Relaxed crystal structures

Cr2Mo3O12 (Pbcn), relaxed in r2SCAN:
{"group": "Pbcn", "cell": {"a": 12.711, "b": 9.207, "c": 9.287}, "sites": [["Cr", "8d", 0.1192, 0.25, 0.0362], ["Mo", "4c", 0, 0.9762, 0.25], ["Mo", "8d", 0.1454, 0.399, 0.3787], ["O", "8d", 0.0221, 0.3229, 0.4211], ["O", "8d", 0.0619, 0.1318, 0.8812], ["O", "8d", 0.0961, 0.0883, 0.1697], ["O", "8d", 0.1408, 0.4113, 0.9045], ["O", "8d", 0.1746, 0.3658, 0.1956], ["O", "8d", 0.2412, 0.3214, 0.492]]}

Cr2WMo2O12 (Pbcn), relaxed in r2SCAN:
{"group": "Pbcn", "cell": {"a": 12.715, "b": 9.217, "c": 9.305}, "sites": [["Cr", "8d", 0.1199, 0.2506, 0.0368], ["W", "4c", 0, 0.9756, 0.25], ["Mo", "8d", 0.1452, 0.3984, 0.3792], ["O", "8d", 0.0216, 0.3227, 0.4204], ["O", "8d", 0.0626, 0.1329, 0.8815], ["O", "8d", 0.0967, 0.0881, 0.1693], ["O", "8d", 0.1411, 0.4122, 0.9058], ["O", "8d", 0.1749, 0.3658, 0.1965], ["O", "8d", 0.2404, 0.3199, 0.4926]]}

Cr3Mo2O12 (Pbcn), relaxed in r2SCAN:
{"group": "Pbcn", "cell": {"a": 12.68, "b": 9.066, "c": 9.07}, "sites": [["Cr", "8d", 0.1134, 0.2425, 0.0308], ["Cr", "4c", 0, 0.9816, 0.25], ["Mo", "8d", 0.1467, 0.4047, 0.3745], ["O", "8d", 0.0261, 0.324, 0.427], ["O", "8d", 0.0554, 0.1196, 0.8773], ["O", "8d", 0.0912, 0.0871, 0.1751], ["O", "8d", 0.1376, 0.4016, 0.8916], ["O", "8d", 0.172, 0.365, 0.1872], ["O", "8d", 0.2479, 0.3357, 0.4879]]}

Mo3Sb2O12 (Pbcn), relaxed in r2SCAN:
{"group": "Pbcn", "cell": {"a": 13.167, "b": 10.627, "c": 9.366}, "sites": [["Sb", "8d", 0.114, 0.2643, -0.0094], ["Mo", "4c", 0, 1.0392, 0.25], ["Mo", "8d", 0.1697, 0.4073, 0.3354], ["O", "8d", 0.0472, 0.3832, 0.3911], ["O", "8d", 0.0691, 0.0564, 0.8633], ["O", "8d", 0.0877, 0.1381, 0.1527], ["O", "8d", 0.1953, 0.4336, 0.854], ["O", "8d", 0.1826, 0.3655, 0.1482], ["O", "8d", 0.2508, 0.3142, 0.4517]]}

Cr2Mo3O12 (Pbcn), relaxed in r2SCAN:
{"group": "Pbcn", "cell": {"a": 12.329, "b": 8.556, "c": 8.448}, "sites": [["Cr", "8d", 0.0865, 0.2473, 0.1149], ["Mo", "4c", 0, 0.6033, 0.25], ["Mo", "8d", 0.1728, 0.1092, 0.4771], ["O", "8d", 0.0978, 0.978, 0.5979], ["O", "8d", 0.0822, 0.4778, 0.1379], ["O", "8d", 0.077, 0.2268, 0.3524], ["O", "8d", 0.0682, 0.7284, 0.3861], ["O", "8d", 0.2535, 0.0019, 0.3599], ["O", "8d", 0.2565, 0.2327, 0.5963]]}

MnSc2Mo2O12 (Pbcn), relaxed in r2SCAN:
{"group": "Pbcn", "cell": {"a": 13.117, "b": 9.47, "c": 9.42}, "sites": [["Sc", "8d", 0.1127, 0.2425, 0.0289], ["Mn", "4c", 0, 0.9849, 0.25], ["Mo", "8d", 0.1474, 0.4068, 0.3712], ["O", "8d", 0.0316, 0.3278, 0.4217], ["O", "8d", 0.0448, 0.1151, 0.8763], ["O", "8d", 0.0901, 0.0863, 0.1876], ["O", "8d", 0.1366, 0.4082, 0.8891], ["O", "8d", 0.1728, 0.3668, 0.192], ["O", "8d", 0.2466, 0.3434, 0.48]]}

Cr2VMo2O12 (Pbcn), relaxed in r2SCAN:
{"group": "Pbcn", "cell": {"a": 12.697, "b": 9.037, "c": 9.079}, "sites": [["Cr", "8d", 0.1135, 0.239, 0.0313], ["V", "4c", 0, 0.9804, 0.25], ["Mo", "8d", 0.1463, 0.4035, 0.3749], ["O", "8d", 0.0253, 0.3236, 0.425], ["O", "8d", 0.0569, 0.1263, 0.8823], ["O", "8d", 0.0933, 0.0901, 0.17], ["O", "8d", 0.1387, 0.4026, 0.8964], ["O", "8d", 0.1717, 0.3657, 0.1874], ["O", "8d", 0.2464, 0.3324, 0.489]]}

Cr3Mo2O12 (Pbcn), relaxed in r2SCAN:
{"group": "Pbcn", "cell": {"a": 12.438, "b": 8.387, "c": 8.265}, "sites": [["Cr", "8d", 0.0837, 0.2549, 0.1118], ["Cr", "4c", 0, 0.6046, 0.25], ["Mo", "8d", 0.1727, 0.1088, 0.4761], ["O", "8d", 0.0962, 0.9745, 0.5964], ["O", "8d", 0.0777, 0.4882, 0.1436], ["O", "8d", 0.0771, 0.2327, 0.3533], ["O", "8d", 0.0671, 0.7207, 0.3777], ["O", "8d", 0.2498, -0.0016, 0.3537], ["O", "8d", 0.261, 0.228, 0.5961]]}

Fe2Mo3O12 (Pbcn), relaxed in r2SCAN:
{"group": "Pbcn", "cell": {"a": 12.836, "b": 9.304, "c": 9.37}, "sites": [["Fe", "8d", 0.1202, 0.249, 0.0361], ["Mo", "4c", 0, 0.9776, 0.25], ["Mo", "8d", 0.1456, 0.4011, 0.3772], ["O", "8d", 0.0236, 0.3255, 0.4178], ["O", "8d", 0.0564, 0.1301, 0.884], ["O", "8d", 0.0972, 0.0887, 0.1755], ["O", "8d", 0.1404, 0.4111, 0.9029], ["O", "8d", 0.1756, 0.3672, 0.1964], ["O", "8d", 0.2412, 0.3251, 0.4898]]}
